Relaxed structures: Pm-3m PdCu3(110) on Pmc21 ScAlN2(100) [wurtzite (11-20)]

5 cells of PdCu3(110) on 3 of ScAlN2(100), with [1-10] along [001]; the film is strained by −3.2% and −4.8% in the plane and +4.1% along its normal. The learned potential PET-MAD placed the film on the substrate, for up to three pairs of terminations. DFT then relaxed up to 6 Å on each side of the interface, with the rest of the substrate held and the rest of the film rigid, and the same atoms of each slab alone.

The interface (36 Al, 75 Cu, 72 N, 25 Pd and 36 Sc atoms), relaxed in r2SCAN+rVV10:
244
Lattice="4.9339 0 0 0 17.7466 0 0 0 46.08" pbc="T T F"
N 1.918 2.082 6.831
N 4.385 3.836 6.831
N 1.918 7.997 6.831
N 4.385 9.751 6.831
N 1.918 13.913 6.831
N 4.385 15.666 6.831
Al 0.166 2.229 7.14
Al 2.633 3.689 7.14
Al 0.166 8.144 7.14
Al 2.633 9.604 7.14
Al 0.166 14.06 7.14
Al 2.633 15.52 7.14
Sc 2.455 1.004 8.448
Sc 4.923 4.914 8.45
Sc 2.455 6.919 8.448
Sc 4.923 10.83 8.45
Sc 2.455 12.835 8.448
Sc 4.923 16.745 8.45
N 4.599 1.103 8.535
N 2.132 4.816 8.535
N 4.599 7.018 8.535
N 2.132 10.731 8.535
N 4.599 12.934 8.535
N 2.132 16.647 8.535
N 1.971 2.114 10.138
N 4.437 3.802 10.137
N 1.971 8.029 10.138
N 4.437 9.717 10.137
N 1.971 13.945 10.138
N 4.437 15.633 10.137
Al 0.088 2.025 10.19
Al 2.554 3.891 10.189
Al 0.088 7.941 10.19
Al 2.554 9.806 10.189
Al 0.088 13.856 10.19
Al 2.554 15.722 10.189
Sc 2.464 1.038 11.817
N 4.626 1.085 11.817
N 2.159 4.83 11.817
Sc 4.931 4.878 11.817
Sc 2.464 6.953 11.817
N 4.626 7.001 11.817
N 2.159 10.746 11.817
Sc 4.931 10.793 11.817
Sc 2.464 12.869 11.817
N 4.626 12.917 11.817
N 2.159 16.661 11.817
Sc 4.931 16.709 11.817
Al 0.092 2.013 13.478
N 1.97 2.132 13.478
N 4.437 3.784 13.478
Al 2.559 3.903 13.478
Al 0.092 7.928 13.478
N 1.97 8.047 13.478
N 4.437 9.7 13.478
Al 2.559 9.818 13.478
Al 0.092 13.844 13.478
N 1.97 13.963 13.478
N 4.437 15.615 13.478
Al 2.559 15.734 13.478
Sc 2.464 1.038 15.139
N 4.626 1.085 15.139
N 2.159 4.83 15.139
Sc 4.931 4.878 15.139
Sc 2.464 6.953 15.139
N 4.626 7.001 15.139
N 2.159 10.746 15.139
Sc 4.931 10.793 15.139
Sc 2.464 12.869 15.139
N 4.626 12.917 15.139
N 2.159 16.661 15.139
Sc 4.931 16.709 15.139
Al 0.092 2.013 16.799
N 1.97 2.132 16.799
N 4.437 3.784 16.799
Al 2.559 3.903 16.799
Al 0.092 7.928 16.799
N 1.97 8.047 16.799
N 4.437 9.7 16.799
Al 2.559 9.818 16.799
Al 0.092 13.844 16.799
N 1.97 13.963 16.799
N 4.437 15.615 16.799
Al 2.559 15.734 16.799
Sc 2.464 1.038 18.46
N 4.626 1.085 18.46
N 2.159 4.83 18.46
Sc 4.931 4.878 18.46
Sc 2.464 6.953 18.46
N 4.626 7.001 18.46
N 2.159 10.746 18.46
Sc 4.931 10.793 18.46
Sc 2.464 12.869 18.46
N 4.626 12.917 18.46
N 2.159 16.661 18.46
Sc 4.931 16.709 18.46
Al 0.092 2.013 20.121
N 1.97 2.132 20.121
N 4.437 3.784 20.121
Al 2.559 3.903 20.121
Al 0.092 7.928 20.121
N 1.97 8.047 20.121
N 4.437 9.7 20.121
Al 2.559 9.818 20.121
Al 0.092 13.844 20.121
N 1.97 13.963 20.121
N 4.437 15.615 20.121
Al 2.559 15.734 20.121
N 4.621 12.907 21.732
N 2.154 16.672 21.738
Sc 2.457 1.046 21.801
N 4.616 1.096 21.754
N 2.13 4.824 21.776
Sc 4.898 4.873 21.805
Sc 2.43 6.942 21.801
N 4.597 6.993 21.771
N 2.146 10.734 21.75
Sc 4.925 10.79 21.792
Sc 2.467 12.851 21.774
Sc 4.929 16.724 21.786
Al 0.079 2.024 23.395
Al 2.497 3.909 23.45
Al 0.033 7.912 23.434
Al 2.537 9.791 23.378
Al 0.104 13.839 23.353
Al 2.561 15.732 23.358
N 1.958 2.123 23.494
N 4.389 3.804 23.503
N 1.924 8.014 23.496
N 4.415 9.694 23.463
N 1.987 13.95 23.45
N 4.444 15.616 23.466
N 4.585 12.746 24.822
N 4.568 0.955 24.886
N 2.083 10.839 24.882
N 2.094 16.793 24.852
N 2.005 4.889 25.029
N 4.485 6.975 25.037
Sc 2.474 12.862 25.133
Sc 2.474 1.056 25.189
Sc 4.763 4.915 25.188
Sc 2.282 6.932 25.21
Sc 4.919 10.734 25.151
Sc 4.891 16.694 25.163
Cu 0.144 1.919 26.441
Cu 2.461 9.872 26.444
Cu 0.068 13.615 26.44
Cu 2.321 15.714 26.354
Cu 1.904 3.984 26.842
Cu 4.342 7.928 26.769
Cu 4.275 3.917 27.586
Cu 1.614 7.905 27.697
Cu 3.788 11.646 27.691
Cu 0.882 0.02 27.935
Pd 2.934 13.931 27.916
Cu 0.564 15.389 27.946
Pd 3.016 1.773 27.972
Cu 0.771 10.091 28.236
Pd 3.243 6.04 28.346
Cu 0.782 5.748 28.426
Pd 3.301 16.685 28.467
Cu 0.704 2.368 28.699
Pd 3.322 9.437 28.686
Cu 0.642 13.039 28.681
Cu 2.136 4.08 29.649
Cu 4.726 7.659 29.696
Cu 2.111 11.424 29.807
Cu 4.453 0.656 29.938
Cu 4.498 4.185 29.941
Cu 2.042 0.63 29.996
Cu 2.219 7.664 30.036
Cu 4.482 11.321 30.003
Cu 4.371 14.828 29.98
Cu 1.96 14.889 29.972
Pd 0.869 9.508 31.138
Cu 3.29 2.438 31.242
Pd 0.878 5.914 31.204
Cu 3.345 5.916 31.236
Pd 0.829 2.441 31.267
Cu 3.331 9.511 31.305
Pd 0.811 13.068 31.276
Cu 3.27 13.071 31.28
Pd 0.772 16.622 31.264
Cu 3.244 16.619 31.261
Cu 2.064 0.639 32.587
Cu 4.531 0.639 32.587
Cu 2.064 4.188 32.587
Cu 4.531 4.188 32.587
Cu 2.064 7.738 32.587
Cu 4.531 7.738 32.587
Cu 2.064 11.287 32.587
Cu 4.531 11.287 32.587
Cu 2.064 14.836 32.587
Cu 4.531 14.836 32.587
Cu 0.83 2.414 33.937
Pd 3.297 2.414 33.937
Cu 0.83 5.963 33.937
Pd 3.297 5.963 33.937
Cu 0.83 9.512 33.937
Pd 3.297 9.512 33.937
Cu 0.83 13.062 33.937
Pd 3.297 13.062 33.937
Cu 0.83 16.611 33.937
Pd 3.297 16.611 33.937
Cu 2.066 0.639 35.256
Cu 4.53 0.639 35.255
Cu 2.066 4.188 35.256
Cu 4.53 4.188 35.255
Cu 2.066 7.738 35.256
Cu 4.53 7.738 35.255
Cu 2.066 11.287 35.256
Cu 4.53 11.287 35.255
Cu 2.066 14.836 35.256
Cu 4.53 14.836 35.255
Pd 0.832 2.414 36.578
Cu 3.3 2.413 36.605
Pd 0.832 5.963 36.578
Cu 3.3 5.962 36.605
Pd 0.832 9.512 36.578
Cu 3.3 9.512 36.605
Pd 0.832 13.062 36.578
Cu 3.3 13.061 36.605
Pd 0.832 16.611 36.578
Cu 3.3 16.61 36.605
Cu 2.077 0.639 37.95
Cu 4.52 0.639 37.95
Cu 2.077 4.188 37.95
Cu 4.52 4.188 37.95
Cu 2.077 7.738 37.95
Cu 4.52 7.737 37.95
Cu 2.077 11.287 37.95
Cu 4.52 11.287 37.95
Cu 2.077 14.836 37.95
Cu 4.52 14.836 37.95
Cu 0.831 2.413 39.15
Cu 0.831 5.963 39.15
Cu 0.831 9.512 39.15
Cu 0.831 13.062 39.15
Cu 0.831 16.611 39.15
Pd 3.299 2.414 39.301
Pd 3.299 5.963 39.301
Pd 3.299 9.513 39.301
Pd 3.299 13.062 39.301
Pd 3.299 16.611 39.301

The strained slab of Pm-3m PdCu3(110) alone (75 Cu and 25 Pd atoms), relaxed in r2SCAN+rVV10:
100
Lattice="4.9339 0 0 0 17.7466 0 0 0 25.6" pbc="T T F"
Cu 2.043 0.635 6.818
Cu 4.582 0.635 6.818
Cu 2.043 4.184 6.818
Cu 4.582 4.184 6.818
Cu 2.043 7.733 6.818
Cu 4.582 7.734 6.818
Cu 2.043 11.283 6.818
Cu 4.582 11.283 6.818
Cu 2.043 14.832 6.818
Cu 4.582 14.832 6.818
Pd 3.313 2.41 8.042
Pd 3.313 5.959 8.042
Pd 3.313 9.508 8.042
Pd 3.313 13.058 8.042
Pd 3.313 16.607 8.042
Cu 0.846 2.41 8.059
Cu 0.846 5.959 8.059
Cu 0.846 9.508 8.059
Cu 0.846 13.058 8.059
Cu 0.846 16.607 8.059
Cu 2.081 0.635 9.415
Cu 4.543 0.635 9.415
Cu 2.081 4.185 9.415
Cu 4.543 4.185 9.415
Cu 2.081 7.734 9.415
Cu 4.543 7.734 9.415
Cu 2.081 11.283 9.415
Cu 4.543 11.283 9.415
Cu 2.081 14.833 9.415
Cu 4.543 14.833 9.415
Pd 0.846 2.409 10.749
Pd 0.846 5.959 10.749
Pd 0.846 9.508 10.749
Pd 0.846 13.057 10.749
Pd 0.846 16.607 10.749
Cu 3.312 2.41 10.75
Cu 3.312 5.959 10.75
Cu 3.312 9.508 10.75
Cu 3.312 13.058 10.75
Cu 3.312 16.607 10.75
Cu 2.077 0.635 12.069
Cu 4.544 0.635 12.069
Cu 2.077 4.184 12.069
Cu 4.544 4.184 12.069
Cu 2.077 7.733 12.069
Cu 4.544 7.733 12.069
Cu 2.077 11.283 12.069
Cu 4.544 11.283 12.069
Cu 2.077 14.832 12.069
Cu 4.544 14.832 12.069
Cu 0.844 2.409 13.418
Pd 3.311 2.409 13.418
Cu 0.844 5.959 13.418
Pd 3.311 5.959 13.418
Cu 0.844 9.508 13.418
Pd 3.311 9.508 13.418
Cu 0.844 13.057 13.418
Pd 3.311 13.057 13.418
Cu 0.844 16.607 13.418
Pd 3.311 16.607 13.418
Cu 2.079 0.635 14.738
Cu 4.544 0.635 14.737
Cu 2.079 4.184 14.738
Cu 4.544 4.184 14.737
Cu 2.079 7.734 14.738
Cu 4.544 7.734 14.737
Cu 2.079 11.283 14.738
Cu 4.544 11.283 14.737
Cu 2.079 14.832 14.738
Cu 4.544 14.832 14.737
Pd 0.845 2.41 16.059
Cu 3.313 2.409 16.086
Pd 0.845 5.959 16.059
Cu 3.313 5.958 16.086
Pd 0.845 9.508 16.059
Cu 3.313 9.508 16.086
Pd 0.845 13.058 16.059
Cu 3.313 13.057 16.086
Pd 0.845 16.607 16.059
Cu 3.313 16.606 16.086
Cu 2.09 0.635 17.431
Cu 4.534 0.634 17.431
Cu 2.09 4.184 17.431
Cu 4.534 4.184 17.431
Cu 2.09 7.733 17.431
Cu 4.534 7.733 17.431
Cu 2.09 11.283 17.431
Cu 4.534 11.282 17.431
Cu 2.09 14.832 17.431
Cu 4.534 14.832 17.431
Cu 0.844 2.409 18.632
Cu 0.844 5.959 18.632
Cu 0.844 9.508 18.632
Cu 0.844 13.057 18.632
Cu 0.844 16.607 18.632
Pd 3.312 2.41 18.782
Pd 3.312 5.959 18.782
Pd 3.312 9.508 18.782
Pd 3.312 13.058 18.782
Pd 3.312 16.607 18.782

The interface (36 Al, 75 Cu, 72 N, 25 Pd and 36 Sc atoms), relaxed in r2SCAN+rVV10:
244
Lattice="4.9339 0 0 0 17.7466 0 0 0 46.08" pbc="T T F"
Sc 2.434 1.011 7.031
Sc 4.901 4.91 7.032
Sc 2.434 6.927 7.031
Sc 4.901 10.825 7.032
Sc 2.434 12.842 7.031
Sc 4.901 16.741 7.032
N 4.542 0.983 7.167
N 2.078 4.938 7.167
N 4.542 6.899 7.167
N 2.078 10.853 7.167
N 4.542 12.814 7.167
N 2.078 16.769 7.167
Al 0.052 1.985 8.711
N 1.951 2.125 8.668
N 4.422 3.794 8.669
Al 2.521 3.933 8.71
Al 0.052 7.901 8.711
N 1.951 8.04 8.668
N 4.422 9.709 8.669
Al 2.521 9.849 8.71
Al 0.052 13.816 8.711
N 1.951 13.956 8.668
N 4.422 15.625 8.669
Al 2.521 15.764 8.71
Sc 2.454 1.039 10.371
N 4.621 1.086 10.397
N 2.154 4.832 10.398
Sc 4.924 4.878 10.373
Sc 2.454 6.955 10.371
N 4.621 7.002 10.397
N 2.154 10.748 10.398
Sc 4.924 10.793 10.373
Sc 2.454 12.87 10.371
N 4.621 12.917 10.397
N 2.154 16.663 10.398
Sc 4.924 16.709 10.373
Al 0.092 2.013 12.035
N 1.97 2.132 12.035
N 4.437 3.784 12.035
Al 2.559 3.903 12.035
Al 0.092 7.928 12.035
N 1.97 8.047 12.035
N 4.437 9.7 12.035
Al 2.559 9.818 12.035
Al 0.092 13.844 12.035
N 1.97 13.963 12.035
N 4.437 15.615 12.035
Al 2.559 15.734 12.035
Sc 2.464 1.038 13.696
N 4.626 1.085 13.696
N 2.159 4.83 13.696
Sc 4.931 4.878 13.696
Sc 2.464 6.953 13.696
N 4.626 7.001 13.696
N 2.159 10.746 13.696
Sc 4.931 10.793 13.696
Sc 2.464 12.869 13.696
N 4.626 12.917 13.696
N 2.159 16.661 13.696
Sc 4.931 16.709 13.696
Al 0.092 2.013 15.357
N 1.97 2.132 15.357
N 4.437 3.784 15.357
Al 2.559 3.903 15.357
Al 0.092 7.928 15.357
N 1.97 8.047 15.357
N 4.437 9.7 15.357
Al 2.559 9.818 15.357
Al 0.092 13.844 15.357
N 1.97 13.963 15.357
N 4.437 15.615 15.357
Al 2.559 15.734 15.357
Sc 2.464 1.038 17.018
N 4.626 1.085 17.018
N 2.159 4.83 17.018
Sc 4.931 4.878 17.018
Sc 2.464 6.953 17.018
N 4.626 7.001 17.018
N 2.159 10.746 17.018
Sc 4.931 10.793 17.018
Sc 2.464 12.869 17.018
N 4.626 12.917 17.018
N 2.159 16.661 17.018
Sc 4.931 16.709 17.018
Al 0.092 2.013 18.679
N 1.97 2.132 18.679
N 4.437 3.784 18.679
Al 2.559 3.903 18.679
Al 0.092 7.928 18.679
N 1.97 8.047 18.679
N 4.437 9.7 18.679
Al 2.559 9.818 18.679
Al 0.092 13.844 18.679
N 1.97 13.963 18.679
N 4.437 15.615 18.679
Al 2.559 15.734 18.679
Sc 2.464 1.038 20.339
N 4.626 1.085 20.339
N 2.159 4.83 20.339
Sc 4.931 4.878 20.339
Sc 2.464 6.953 20.339
N 4.626 7.001 20.339
N 2.159 10.746 20.339
Sc 4.931 10.793 20.339
Sc 2.464 12.869 20.339
N 4.626 12.917 20.339
N 2.159 16.661 20.339
Sc 4.931 16.709 20.339
Al 0.087 2.019 21.988
N 1.974 2.113 22.012
N 4.445 3.803 22.023
Al 2.559 3.892 21.976
Al 0.095 7.946 21.96
N 1.974 8.031 21.999
N 4.438 9.713 22.014
Al 2.554 9.806 21.967
Al 0.085 13.866 21.978
N 1.967 13.956 22.005
N 4.442 15.65 22.035
Al 2.557 15.725 21.973
N 4.585 1.085 23.628
N 2.135 4.857 23.587
N 4.596 7.03 23.612
N 2.109 10.768 23.553
N 4.577 12.897 23.581
N 2.116 16.622 23.626
Sc 2.432 0.998 23.692
Sc 4.923 4.926 23.693
Sc 2.45 6.965 23.695
Sc 4.902 10.83 23.684
Sc 2.429 12.827 23.672
Sc 4.901 16.708 23.758
Al 2.537 3.881 25.149
Al 0.106 8.1 25.059
Al 2.537 15.566 25.092
Al 0.048 2.115 25.191
N 1.895 2.182 25.223
N 1.917 8.21 25.181
Al 2.488 9.965 25.231
Al 0.029 13.72 25.251
N 1.867 13.86 25.347
N 4.357 15.471 25.314
N 4.38 3.874 25.354
N 4.332 9.78 25.391
Cu 4.409 11.4 26.642
Pd 1.927 12.089 26.678
Pd 1.628 1.102 27.033
Cu 4.067 4.715 27.109
Pd 1.559 4.872 27.17
Cu 4.085 8.597 27.248
Cu 4.014 15.638 27.216
Cu 4.078 1.077 27.301
Pd 1.618 8.317 27.267
Pd 1.507 15.404 27.271
Cu 0.176 13.385 28.124
Cu 0.382 2.945 28.43
Cu 2.801 2.978 28.424
Cu 2.819 10.333 28.386
Cu 0.308 6.6 28.524
Cu 2.834 6.552 28.51
Cu 0.469 10.259 28.54
Cu 2.719 13.624 28.537
Cu 0.402 17.222 28.616
Cu 2.787 17.195 28.622
Cu 1.594 1.265 29.846
Pd 4.061 4.743 29.769
Cu 1.591 4.772 29.836
Cu 1.579 8.374 29.843
Pd 4.037 8.437 29.79
Pd 4.102 15.335 29.763
Pd 4.056 1.27 29.874
Pd 4.046 11.924 29.854
Cu 1.573 11.96 29.861
Cu 1.613 15.38 29.892
Cu 0.341 6.574 31.149
Cu 0.356 3.031 31.193
Cu 2.823 3.031 31.193
Cu 2.832 6.572 31.151
Cu 0.346 10.133 31.195
Cu 2.81 10.133 31.178
Cu 0.355 13.666 31.222
Cu 2.833 13.671 31.224
Cu 0.354 17.194 31.18
Cu 2.845 17.187 31.182
Pd 1.591 1.245 32.522
Cu 4.058 1.245 32.522
Pd 1.591 4.794 32.522
Cu 4.058 4.794 32.522
Pd 1.591 8.344 32.522
Cu 4.058 8.344 32.522
Pd 1.591 11.893 32.522
Cu 4.058 11.893 32.522
Pd 1.591 15.442 32.522
Cu 4.058 15.442 32.522
Cu 0.357 3.019 33.871
Cu 2.824 3.019 33.871
Cu 0.357 6.569 33.871
Cu 2.824 6.569 33.871
Cu 0.357 10.118 33.871
Cu 2.824 10.118 33.871
Cu 0.357 13.668 33.871
Cu 2.824 13.668 33.871
Cu 0.357 17.217 33.871
Cu 2.824 17.217 33.871
Cu 1.593 1.245 35.19
Pd 4.06 1.245 35.192
Cu 1.593 4.794 35.19
Pd 4.06 4.794 35.192
Cu 1.593 8.343 35.19
Pd 4.06 8.344 35.192
Cu 1.593 11.893 35.19
Pd 4.06 11.893 35.192
Cu 1.593 15.442 35.19
Pd 4.06 15.442 35.192
Cu 0.361 3.02 36.526
Cu 2.823 3.02 36.524
Cu 0.361 6.569 36.526
Cu 2.823 6.569 36.524
Cu 0.361 10.119 36.526
Cu 2.823 10.119 36.524
Cu 0.361 13.668 36.526
Cu 2.823 13.668 36.524
Cu 0.361 17.217 36.526
Cu 2.823 17.217 36.524
Pd 1.593 1.245 37.897
Cu 4.06 1.245 37.88
Pd 1.593 4.794 37.897
Cu 4.06 4.794 37.88
Pd 1.593 8.344 37.897
Cu 4.06 8.344 37.88
Pd 1.593 11.893 37.897
Cu 4.06 11.893 37.88
Pd 1.593 15.442 37.897
Cu 4.06 15.442 37.88
Cu 0.322 3.019 39.122
Cu 2.864 3.019 39.122
Cu 0.322 6.568 39.122
Cu 2.864 6.569 39.122
Cu 0.322 10.118 39.122
Cu 2.864 10.118 39.122
Cu 0.322 13.667 39.122
Cu 2.864 13.668 39.122
Cu 0.322 17.216 39.122
Cu 2.864 17.217 39.122

The strained slab of Pm-3m PdCu3(110) alone (75 Cu and 25 Pd atoms), relaxed in r2SCAN+rVV10:
100
Lattice="4.9339 0 0 0 17.7466 0 0 0 25.6" pbc="T T F"
Pd 1.56 1.241 6.796
Pd 1.56 4.79 6.796
Pd 1.56 8.339 6.796
Pd 1.56 11.889 6.796
Pd 1.56 15.438 6.796
Cu 4.027 1.241 6.961
Cu 4.027 4.79 6.961
Cu 4.027 8.339 6.961
Cu 4.027 11.889 6.961
Cu 4.027 15.438 6.961
Cu 0.341 3.015 8.151
Cu 2.778 3.015 8.151
Cu 0.341 6.565 8.151
Cu 2.778 6.565 8.151
Cu 0.341 10.114 8.151
Cu 2.778 10.114 8.151
Cu 0.341 13.663 8.151
Cu 2.778 13.663 8.151
Cu 0.341 17.213 8.151
Cu 2.778 17.213 8.151
Cu 1.56 1.241 9.482
Pd 4.027 1.241 9.528
Cu 1.56 4.79 9.482
Pd 4.027 4.79 9.528
Cu 1.56 8.339 9.482
Pd 4.027 8.339 9.528
Cu 1.56 11.889 9.482
Pd 4.027 11.889 9.528
Cu 1.56 15.438 9.482
Pd 4.027 15.438 9.528
Cu 0.328 3.015 10.853
Cu 2.791 3.015 10.853
Cu 0.328 6.565 10.853
Cu 2.791 6.565 10.853
Cu 0.328 10.114 10.853
Cu 2.791 10.114 10.853
Cu 0.328 13.663 10.853
Cu 2.791 13.663 10.853
Cu 0.328 17.213 10.853
Cu 2.791 17.213 10.853
Pd 1.559 1.241 12.179
Cu 4.026 1.241 12.179
Pd 1.559 4.79 12.179
Cu 4.026 4.79 12.179
Pd 1.559 8.339 12.179
Cu 4.026 8.339 12.179
Pd 1.559 11.889 12.179
Cu 4.026 11.889 12.179
Pd 1.559 15.438 12.179
Cu 4.026 15.438 12.179
Cu 0.326 3.015 13.529
Cu 2.793 3.015 13.529
Cu 0.326 6.565 13.529
Cu 2.793 6.565 13.529
Cu 0.326 10.114 13.529
Cu 2.793 10.114 13.529
Cu 0.326 13.663 13.529
Cu 2.793 13.663 13.529
Cu 0.326 17.213 13.529
Cu 2.793 17.213 13.529
Cu 1.561 1.241 14.847
Pd 4.029 1.241 14.849
Cu 1.561 4.79 14.847
Pd 4.029 4.79 14.849
Cu 1.561 8.339 14.847
Pd 4.029 8.339 14.849
Cu 1.561 11.889 14.847
Pd 4.029 11.889 14.849
Cu 1.561 15.438 14.847
Pd 4.029 15.438 14.849
Cu 0.33 3.016 16.184
Cu 2.791 3.016 16.182
Cu 0.33 6.565 16.184
Cu 2.791 6.565 16.182
Cu 0.33 10.114 16.184
Cu 2.791 10.114 16.182
Cu 0.33 13.664 16.184
Cu 2.791 13.664 16.182
Cu 0.33 17.213 16.184
Cu 2.791 17.213 16.182
Cu 4.029 1.241 17.538
Cu 4.029 4.79 17.538
Cu 4.029 8.339 17.538
Cu 4.029 11.889 17.538
Cu 4.029 15.438 17.538
Pd 1.562 1.241 17.555
Pd 1.562 4.79 17.555
Pd 1.562 8.339 17.555
Pd 1.562 11.889 17.555
Pd 1.562 15.438 17.555
Cu 0.29 3.015 18.78
Cu 2.832 3.015 18.779
Cu 0.29 6.564 18.78
Cu 2.832 6.565 18.779
Cu 0.29 10.113 18.78
Cu 2.832 10.114 18.779
Cu 0.29 13.663 18.78
Cu 2.832 13.663 18.779
Cu 0.29 17.212 18.78
Cu 2.832 17.213 18.779
